Relaxed surfaces of SnTi2O6 (C2/m)

Miller indices refer to the conventional cell with roughly a = 9.6 Å, b = 3.6 Å, c = 6.5 Å, beta = 115.0°. A slab's termination, or an adsorbate's site, needn't be the most stable one. Unless it was free, the lattice is the bulk crystal's, which may come from another functional.

A (001) slab (18 O, 3 Sn and 6 Ti atoms), relaxed in r2SCAN:
27
Lattice="3.5825 0 0 -1.7913 4.9001 0 0 0 31.3534" pbc="T T F"
O 0 1.878 7.016
Ti 1.791 2.145 7.588
O 1.791 3.826 8.122
O 1.791 1.099 9.114
Sn 1.791 4.874 9.785
O 0 3.806 10.411
O 0 1.016 11.509
Ti 0 2.814 12.011
O 1.791 3.239 12.241
O 0 4.544 13.243
Ti 0 0.06 13.461
O 0 1.868 13.93
O 1.791 4.003 15.092
Sn 0 2.877 15.677
O 1.791 1.751 16.261
O 0 3.885 17.423
Ti 1.791 0.793 17.892
O 0 1.21 18.11
O 1.791 2.514 19.112
Ti 0 2.939 19.343
O 0 4.737 19.844
O 0 1.948 20.942
Sn 1.791 0.879 21.568
O 1.791 4.655 22.239
O 1.791 1.928 23.231
Ti 1.791 3.609 23.766
O 0 3.876 24.337

A (110) slab (24 O, 4 Sn and 8 Ti atoms), relaxed in r2SCAN:
36
Lattice="5.2173 0 0 -2.5154 5.9722 0 0 0 27.0183" pbc="T T F"
O 2.662 3.074 7.444
O -2.105 5.887 7.627
Ti -1.254 4.355 7.993
O 0.6 4.886 8.368
O -0.174 2.436 8.474
Sn 4.124 0.651 8.809
Ti 1.55 3.037 8.884
O 3.155 4.251 9.575
O 2.422 1.473 9.714
O 4.495 0.372 10.814
O 1.22 3.484 10.799
Ti 2.859 4.711 11.368
O -0.663 5.341 11.801
Sn 2.759 1.165 11.869
O 3.729 2.928 11.937
Ti 0.268 3.486 12.349
O 1.82 4.739 12.859
O 1.103 1.921 13.007
O 3.181 0.861 14.011
O -0.051 4.015 14.16
Ti 1.501 5.269 14.67
Sn 1.526 1.618 15.149
O -1.96 5.826 15.081
O 2.432 3.413 15.217
Ti -1.09 4.043 15.65
O -0.21 2.41 16.204
O 0.549 5.27 16.219
O 1.863 1.309 17.304
O -1.386 4.504 17.444
Ti 0.219 5.717 18.134
Sn 0.16 2.132 18.21
O 4.458 0.346 18.544
O 1.169 3.868 18.65
Ti 3.023 4.399 19.025
O 3.874 2.868 19.391
O -0.893 5.681 19.575

A (010) slab (36 O, 6 Sn and 12 Ti atoms), relaxed in r2SCAN:
54
Lattice="6.555 0 0 2.2539 8.806 0 0 0 23.6564" pbc="T T F"
O 4.85 0.396 7.043
O 4.278 8.585 6.954
O 7.144 6.312 7.159
Ti 3.341 1.518 7.433
O 1.242 2.183 7.386
Ti 5.441 7.103 7.392
O 4.143 3.065 7.587
O 4.319 5.806 7.637
Sn 0.193 0.37 7.73
Ti 7.664 6.102 8.877
O 2.263 4.547 9.017
O 2.983 1.365 9.135
Ti 1.035 3.013 9.082
O 6.346 4.332 9.071
Sn 4.307 4.409 9.119
O 5.939 7.248 9.108
O 2.247 7.624 9.111
O 6.51 1.377 9.486
O 1.596 2.653 10.842
O 4.307 3.105 10.84
O 4.456 5.688 10.833
O 7.365 6.302 10.83
Ti 3.307 1.513 10.971
Ti 5.525 7.261 11.001
O 4.249 8.61 11.022
Sn 8.8 8.788 11.048
O 4.54 0.125 11.119
O 6.436 4.271 12.478
Sn 4.43 4.414 12.549
Ti 1.114 2.883 12.627
O 2.426 4.592 12.575
Ti 7.705 5.941 12.597
O 6.669 1.291 12.758
O 2.826 1.743 12.755
O 5.865 6.9 12.767
O 2.219 7.514 12.765
O 4.467 3.02 14.112
O 4.63 0.064 14.526
Ti 3.387 1.383 14.516
O 1.438 3.031 14.462
O 4.428 5.578 14.487
O 7.291 5.954 14.49
Sn 2.368 8.793 14.478
O 4.412 8.655 14.581
Ti 5.566 7.1 14.72
Sn 4.229 4.026 15.868
O 6.833 1.331 16.01
O 2.356 7.396 15.96
O 3.179 2.213 16.212
Ti 1.08 2.878 16.165
Ti 7.789 6.099 16.205
O 6.086 6.89 16.439
O 6.126 4 16.554
O 2.397 4.617 16.644

A (10-1) slab (48 O, 8 Sn and 16 Ti atoms), relaxed in r2SCAN:
72
Lattice="7.1651 0 0 0 9.0899 0 0 0 26.6086" pbc="T T F"
O 6.944 1.133 7.379
O 3.68 1.253 7.383
O 1.676 8.31 7.592
O 0.475 3.97 7.834
O 5.174 7.837 7.805
O 3.655 4.343 8.109
Ti 7.103 8.549 8.118
Ti 3.412 8.672 8.141
O 7.107 6.477 8.506
Sn 1.698 5.357 8.59
Sn 5.056 5.901 8.638
Ti 0.1 2.375 8.673
Ti 3.684 2.448 8.737
O 3.182 6.727 8.838
O 5.472 2.642 9.215
O 1.904 2.422 9.278
O 0.039 0.256 9.736
O 3.615 0.381 9.753
O 5.401 5.13 10.443
O 1.758 4.971 10.537
O 0.08 2.866 10.803
O 3.66 2.942 10.834
Ti 1.864 2.98 11.3
Ti 5.459 3.002 11.257
O 5.385 7.858 11.436
O 1.846 7.847 11.468
Sn 0.05 9.053 11.719
Sn 3.623 9.061 11.734
O 5.429 1.258 11.935
O 1.861 1.237 11.989
Ti 1.822 6.024 12.061
Ti 5.407 6.038 12.057
O 0.033 6.318 12.46
O 3.616 6.254 12.463
O 5.445 4.097 12.816
O 1.84 4.07 12.867
O 0.033 8.748 13.701
O 3.666 8.715 13.743
O 1.824 6.54 14.096
O 5.407 6.515 14.105
Ti 0.031 6.797 14.501
Ti 3.615 6.777 14.502
O 0.038 2.49 14.585
O 3.67 2.465 14.62
Sn 5.423 3.767 14.823
Sn 1.825 3.759 14.851
O 0.04 4.973 15.098
O 3.606 4.954 15.124
Ti 0.069 0.748 15.269
Ti 3.672 0.725 15.302
O 1.871 0.806 15.718
O 5.453 0.824 15.778
O 7.155 7.844 16.028
O 3.591 7.679 16.118
O 1.826 3.343 16.817
O 5.412 3.467 16.819
O 3.678 1.082 17.347
O 0.113 1.303 17.287
O 1.389 6.082 17.733
Ti 1.894 1.272 17.828
Ti 5.473 1.342 17.89
Sn 3.263 6.909 17.924
O 5.313 6.334 18.049
Sn 7.07 7.452 17.972
Ti 1.618 4.14 18.433
Ti 5.309 4.259 18.436
O 1.863 8.468 18.454
O 5.85 8.839 18.731
O 3.382 4.974 18.76
O 7.048 4.498 18.973
O 1.889 2.466 19.183
O 5.149 2.588 19.181
